Relaxed structures: Pa-3 RuSe2(100) on Fm-3m PbS(100)

1 cell of RuSe2(100) on 2 of PbS(100), with [001] along [001]; the film is strained by −0.2% and −0.2% in the plane and +0.2% along its normal. The learned potential PET-MAD placed the film on the substrate, for up to three pairs of terminations. DFT then relaxed up to 6 Å on each side of the interface, with the rest of the substrate held and the rest of the film rigid, and the same atoms of each slab alone.

The interface (16 Pb, 16 Ru, 16 S and 32 Se atoms), relaxed in r2SCAN+rVV10:
80
Lattice="4.2033 4.2033 0 -4.2033 4.2033 0 0 0 60.48" pbc="T T F"
S 0.006 0.008 7.532
Pb -2.097 2.104 7.485
S 0.006 4.211 7.532
Pb -2.097 6.307 7.485
S -2.096 2.099 10.262
Pb -4.201 4.201 10.306
Pb 0.003 4.201 10.306
S -2.096 6.302 10.262
S 0 0 13.415
Pb -2.102 2.102 13.415
Pb 2.102 2.102 13.415
S 0 4.203 13.415
Pb 0 0 16.387
S -2.102 2.102 16.387
S 2.102 2.102 16.387
Pb 0 4.203 16.387
S 0 0 19.36
Pb -2.102 2.102 19.36
Pb 2.102 2.102 19.36
S 0 4.203 19.36
Pb 0 0 22.332
S -2.102 2.102 22.332
S 2.102 2.102 22.332
Pb 0 4.203 22.332
S -0.092 4.214 25.132
Pb -2.003 2.108 25.209
S 4.103 4.22 25.161
Pb -1.989 6.292 25.181
Pb 1.604 4.228 28.199
Pb -2.752 4.327 28.18
S -0.009 2.209 29.006
S -0.535 6.921 29.017
Se -1.638 4.284 30.786
Se 1.548 5.303 30.795
Ru -0.584 2.172 31.42
Ru -0.561 6.351 31.423
Se 1.544 3.24 32.105
Se -3.693 4.278 32.105
Se -1.548 2.185 33.676
Se -0.549 5.389 33.678
Ru -2.655 4.288 34.384
Ru 1.554 4.283 34.383
Se 0.462 2.185 35.106
Se -0.548 7.399 35.107
Se -1.643 4.289 36.642
Se 1.554 5.294 36.645
Ru -0.549 2.186 37.36
Ru -0.548 6.388 37.361
Se 1.554 3.28 38.076
Se -3.655 4.286 38.076
Se -1.553 2.183 39.627
Se -0.548 5.38 39.629
Ru -2.649 4.285 40.344
Ru 1.555 4.287 40.343
Se 0.459 2.187 41.059
Se -0.548 7.395 41.061
Se -1.643 4.289 42.61
Se 1.554 5.294 42.612
Ru -0.549 2.186 43.328
Ru -0.548 6.388 43.329
Se 1.554 3.28 44.044
Se -3.655 4.286 44.044
Se -1.553 2.183 45.594
Se -0.548 5.38 45.596
Ru -2.649 4.285 46.311
Ru 1.555 4.287 46.311
Se 0.459 2.187 47.027
Se -0.548 7.395 47.028
Se -1.621 4.293 48.578
Se 1.561 5.317 48.578
Ru -0.54 2.19 49.298
Ru -0.54 6.392 49.299
Se 1.553 3.27 49.992
Se -3.664 4.284 49.994
Se -1.591 2.153 51.627
Se -0.58 5.343 51.628
Ru 1.539 4.176 52.138
Ru -2.76 4.271 52.138
Se 0.461 2.169 52.966
Se -0.567 7.397 52.967

The strained slab of Pa-3 RuSe2(100) alone (16 Ru and 32 Se atoms), relaxed in r2SCAN+rVV10:
48
Lattice="4.2033 4.2033 0 -4.2033 4.2033 0 0 0 35.84" pbc="T T F"
Se -1.641 4.272 6.798
Se 1.531 5.303 6.799
Ru -0.657 2.158 7.609
Ru -0.582 6.286 7.609
Se 1.509 3.236 8.168
Se -3.708 4.249 8.168
Se -1.58 2.177 9.756
Se -0.563 5.363 9.756
Ru -2.663 4.284 10.463
Ru 1.543 4.28 10.463
Se 0.453 2.179 11.189
Se -0.561 7.396 11.19
Se -1.654 4.284 12.727
Se 1.544 5.289 12.729
Ru -0.559 2.181 13.444
Ru -0.558 6.383 13.446
Se 1.543 3.275 14.161
Se -3.665 4.28 14.161
Se -1.563 2.178 15.711
Se -0.559 5.375 15.713
Ru -2.659 4.28 16.428
Ru 1.545 4.282 16.427
Se 0.449 2.182 17.144
Se -0.559 7.39 17.145
Se -1.654 4.284 18.694
Se 1.544 5.289 18.697
Ru -0.559 2.181 19.412
Ru -0.558 6.383 19.413
Se 1.543 3.275 20.128
Se -3.665 4.28 20.128
Se -1.563 2.178 21.679
Se -0.559 5.375 21.68
Ru -2.659 4.28 22.395
Ru 1.545 4.282 22.395
Se 0.449 2.182 23.111
Se -0.559 7.39 23.113
Se -1.631 4.288 24.663
Se 1.551 5.312 24.663
Ru -0.55 2.185 25.383
Ru -0.551 6.387 25.383
Se 1.542 3.265 26.077
Se -3.674 4.279 26.079
Se -1.601 2.148 27.712
Se -0.59 5.338 27.713
Ru 1.528 4.171 28.222
Ru -2.77 4.266 28.222
Se 0.45 2.164 29.05
Se -0.578 7.391 29.052
